Relaxed point defects in Te5Ca6Sb2Mg2 (R-3m)

Each is one defect in a periodic cell, named by the atoms that it adds and removes. Nearby atoms may have rearranged, and its site needn't be the most stable one. Unless it was free, the lattice is the bulk crystal's, which may come from another functional.

One Te vacancy (Ca42Mg14Sb14Te34), relaxed in r2SCAN+rVV10:
104
Lattice="9.1015 7.8822 0 -20.4785 -3.9411 0 -4.5508 -2.6274 25.7245" pbc="T T T"
Te -20.475 -3.94 0.018
Te -13.655 0.002 0.018
Te -9.102 -0.003 0.018
Te -4.55 -0.001 0.022
Te -6.828 3.941 0.021
Te -2.275 3.942 0.021
Te 2.275 3.941 0.021
Ca -18.198 -2.624 1.839
Ca -13.653 -2.622 1.832
Ca -11.377 1.314 1.825
Ca -6.83 1.31 1.832
Ca -2.27 1.312 1.832
Ca 0 5.249 1.839
Ca 4.545 5.257 1.838
Te -4.551 2.627 3.636
Te -15.911 -1.302 3.652
Te -11.376 -1.303 3.653
Te -6.845 -1.305 3.652
Te -9.111 2.623 3.654
Te 0.001 2.607 3.652
Te 6.834 6.562 3.653
Ca -4.558 -0.001 5.445
Ca -6.823 3.948 5.444
Ca -2.272 3.936 5.445
Ca 2.276 3.941 5.444
Ca -20.481 -3.989 5.483
Ca -13.61 0.023 5.483
Ca -9.142 0.025 5.483
Te -6.838 1.317 7.25
Te -18.211 -2.637 7.25
Te -13.644 -2.618 7.25
Te -2.274 1.303 7.25
Te -0.003 5.265 7.251
Te 4.562 5.252 7.251
Ca -11.375 -1.256 9.017
Ca -9.152 2.6 9.017
Ca 6.875 6.538 9.017
Ca -15.932 -1.321 9.053
Ca -6.818 -1.313 9.053
Ca -4.551 2.628 9.053
Ca -0.003 2.633 9.053
Sb -20.481 -3.944 10.912
Sb -13.649 -0.001 10.911
Sb -9.103 0.003 10.912
Sb -4.536 -0.006 10.908
Sb -6.84 3.931 10.909
Sb 2.275 3.941 10.923
Sb -2.278 3.957 10.908
Mg -18.206 -2.631 11.882
Mg -13.663 -2.631 11.875
Mg -11.377 1.313 11.884
Mg -6.818 1.306 11.875
Mg -2.274 1.324 11.875
Mg -0.003 5.259 11.882
Mg 4.555 5.254 11.882
Mg -20.481 -3.941 13.832
Mg -15.931 -3.944 13.825
Mg -13.651 -0.002 13.832
Mg -9.1 0.002 13.832
Mg -4.546 -0.001 13.825
Mg -2.276 3.945 13.825
Mg 2.276 3.941 13.835
Sb -18.204 -2.629 14.799
Sb -13.655 -2.629 14.795
Sb -9.103 -2.626 14.798
Sb -11.377 1.314 14.799
Sb -6.824 1.312 14.795
Sb -2.276 1.317 14.795
Sb 4.553 5.255 14.798
Ca -22.754 -5.253 16.676
Ca -15.928 -1.315 16.675
Ca -11.379 -1.315 16.676
Ca -6.825 -1.313 16.675
Ca -9.1 2.627 16.676
Ca -4.551 2.628 16.674
Ca -0.001 2.628 16.675
Te -20.478 -3.941 18.487
Te -15.927 -3.942 18.488
Te -13.652 0 18.487
Te -9.102 0 18.487
Te -4.551 0.001 18.487
Te -2.276 3.941 18.487
Te 2.275 3.941 18.487
Ca -18.203 -2.628 20.3
Ca -13.652 -2.627 20.3
Ca -9.101 -2.627 20.3
Ca -11.377 1.313 20.3
Ca -6.826 1.314 20.301
Ca -2.275 1.314 20.3
Ca 4.551 5.255 20.3
Te -22.754 -5.255 22.116
Te -15.928 -1.314 22.115
Te -11.376 -1.314 22.116
Te -6.826 -1.313 22.116
Te -9.102 2.627 22.116
Te -4.551 2.627 22.116
Te 0 2.627 22.116
Ca -20.479 -3.941 23.929
Ca -15.929 -3.941 23.929
Ca -13.652 -0.001 23.929
Ca -9.102 0 23.931
Ca -4.55 0.001 23.929
Ca -2.275 3.94 23.929
Ca 2.276 3.942 23.929
